Relaxed structures: GaAs0.875P0.125/In0.125Ga0.875P on In0.375Ga0.625P(110)

Each layer is strained to the substrate's lattice, and an alloy is one quasirandom cell.

Bulk GaAs0.875P0.125, strained in its (110) plane (14 As, 16 Ga and 2 P atoms), relaxed in r2SCAN+rVV10:
32
Lattice="7.9253 0 0 0 11.208 0 0 0 7.9676" pbc="T T T"
Ga 3.966 0.037 0.952
Ga 7.923 0.003 0.993
As 1.989 4.188 0.988
As 5.936 4.19 0.987
Ga 3.969 5.618 0.996
Ga 7.919 5.606 0.989
As 1.989 9.818 0.988
As 5.937 9.814 0.99
As 3.971 1.383 2.995
As 7.917 1.387 2.996
Ga 1.984 2.79 2.995
Ga 5.941 2.804 2.987
As 3.97 7.017 2.995
As 7.917 7.014 2.996
Ga 1.987 8.421 2.991
Ga 5.937 8.456 3.034
Ga 4.007 0.002 5.023
As 1.99 4.187 4.987
As 5.936 4.189 4.988
Ga 0.001 5.594 4.987
Ga 3.962 5.607 4.979
As 1.988 9.821 4.987
P 5.936 9.817 4.989
Ga 7.878 11.174 4.984
Ga 5.944 8.445 6.928
P 3.971 1.385 6.964
As 7.918 1.391 6.963
Ga 2.028 2.755 6.964
Ga 5.898 2.766 6.971
As 3.97 7.016 6.964
As 7.918 7.014 6.964
Ga 1.981 8.411 6.968

Bulk In0.125Ga0.875P, strained in its (110) plane (14 Ga, 2 In and 16 P atoms), relaxed in r2SCAN+rVV10:
32
Lattice="7.9253 0 0 0 11.208 0 0 0 7.6892" pbc="T T T"
P 5.942 4.216 0.96
P 1.982 4.299 1.047
Ga 3.976 5.62 0.977
Ga 7.912 5.621 0.976
P 2.078 9.732 0.962
P 5.852 9.707 0.972
Ga 3.983 11.166 0.981
In 7.912 11.16 0.982
P 3.963 1.413 2.884
Ga 1.997 2.832 2.901
Ga 5.932 2.82 2.898
P 3.976 7.013 2.9
P 7.913 7.037 2.884
Ga 1.999 8.375 2.901
Ga 5.929 8.368 2.899
P 0.005 1.5 2.968
P 1.99 4.319 4.725
P 5.928 4.237 4.806
Ga 3.974 5.615 4.793
Ga 7.909 5.623 4.792
P 1.979 9.818 4.804
P 5.945 9.793 4.787
Ga 3.98 11.175 4.789
Ga 7.906 11.187 4.783
P 7.825 1.41 6.64
P 4.058 1.323 6.732
In 1.998 2.799 6.718
Ga 5.925 2.812 6.712
P 3.963 6.992 6.713
P 7.924 7.016 6.727
Ga 1.999 8.374 6.71
Ga 5.927 8.371 6.708

A superlattice of the two layers (28 As, 60 Ga, 4 In and 36 P atoms), relaxed in r2SCAN:
128
Lattice="7.9253 0 0 0 11.208 0 0 0 31.3136" pbc="T T T"
Ga 3.987 0.007 0.963
Ga 7.903 0.006 0.974
As 5.944 4.222 0.952
Ga 3.984 5.689 0.964
Ga 7.904 5.691 0.966
As 1.981 9.813 0.96
As 5.946 9.772 1.012
As 1.981 4.311 1.099
As 3.971 1.405 2.983
As 7.918 1.409 2.973
Ga 1.984 2.824 3.027
Ga 5.942 2.838 2.965
As 3.98 7.05 2.996
As 7.908 7.051 3.008
Ga 1.986 8.446 2.988
Ga 5.939 8.486 3.084
Ga 4.004 0.041 5.031
Ga 7.881 0.002 4.976
As 1.991 4.208 5.021
As 5.935 4.208 4.982
Ga 0.001 5.615 4.989
Ga 3.962 5.63 4.975
As 1.989 9.851 4.984
P 5.934 9.862 5.014
Ga 5.943 8.476 6.941
P 3.969 1.416 6.977
As 7.921 1.422 6.957
Ga 2.029 2.785 6.993
Ga 5.898 2.793 6.975
As 3.972 7.041 6.961
As 7.916 7.041 6.967
Ga 1.982 8.437 6.969
Ga 7.923 0.029 8.944
Ga 3.966 0.063 8.93
As 1.988 4.219 8.977
As 5.937 4.216 8.965
Ga 3.97 5.646 8.965
Ga 7.917 5.637 8.967
As 1.988 9.842 8.964
As 5.937 9.842 8.97
As 7.918 1.404 10.945
As 3.969 1.407 10.978
Ga 1.982 2.815 10.977
Ga 5.943 2.826 10.97
As 7.916 7.044 10.978
As 3.971 7.055 10.958
Ga 1.985 8.452 10.977
Ga 5.939 8.489 11.018
Ga 3.962 5.634 12.927
Ga 7.877 11.197 12.931
Ga 4.006 0.029 13.013
As 1.994 4.221 12.96
As 5.93 4.219 12.971
Ga -0.001 5.629 12.975
As 1.988 9.835 12.994
P 5.933 9.835 12.982
As 7.917 1.484 14.845
Ga 2.045 2.808 14.949
As 3.972 6.982 14.944
Ga 5.921 8.451 14.923
P 3.971 1.396 14.969
Ga 5.882 2.826 14.983
As 7.915 7.023 14.974
Ga 2.003 8.411 14.984
P 1.989 4.178 16.88
P 5.935 4.181 16.929
Ga 3.963 5.542 16.937
Ga 7.923 5.533 16.928
P 2.085 9.739 16.924
P 5.84 9.748 16.888
In 0.002 11.158 16.921
Ga 3.962 11.195 16.904
P 3.96 1.392 18.83
Ga 1.994 2.795 18.805
P 3.967 6.978 18.827
P 7.919 7.001 18.802
Ga 2 8.346 18.833
Ga 5.923 8.339 18.787
P 0.002 1.474 18.921
Ga 5.929 2.782 18.852
P 1.987 4.3 20.622
P 5.929 4.215 20.745
Ga 3.975 5.591 20.727
Ga 7.907 5.605 20.721
P 5.944 9.749 20.7
P 1.977 9.785 20.738
Ga 3.98 11.134 20.716
Ga 7.903 11.15 20.725
P 7.823 1.377 22.582
In 1.996 2.773 22.621
Ga 5.924 2.782 22.642
P 3.962 6.965 22.649
Ga 1.999 8.346 22.642
Ga 5.927 8.341 22.632
P 4.057 1.293 22.652
P 0 6.991 22.658
P 5.943 4.188 24.573
Ga 3.976 5.587 24.597
Ga 7.912 5.591 24.59
P 2.079 9.707 24.577
P 5.852 9.681 24.586
Ga 3.983 11.14 24.594
In 7.914 11.138 24.627
P 1.982 4.268 24.652
P 3.964 1.392 26.494
Ga 2 2.813 26.518
Ga 5.931 2.798 26.51
P 3.977 6.976 26.524
P 7.915 7.008 26.496
Ga 2.003 8.343 26.507
Ga 5.928 8.335 26.511
P 0.005 1.483 26.619
P 5.939 4.208 28.418
P 1.99 4.29 28.353
Ga 3.979 5.588 28.432
Ga 7.913 5.593 28.401
P 1.982 9.802 28.391
P 5.947 9.777 28.39
Ga 3.982 11.149 28.393
Ga 7.911 11.158 28.432
P 4.057 1.318 30.319
P 7.83 1.317 30.348
In 1.979 2.753 30.34
Ga 5.946 2.75 30.294
P 0.002 7.015 30.311
P 3.963 7.023 30.322
Ga 1.981 8.372 30.287
Ga 5.947 8.365 30.308
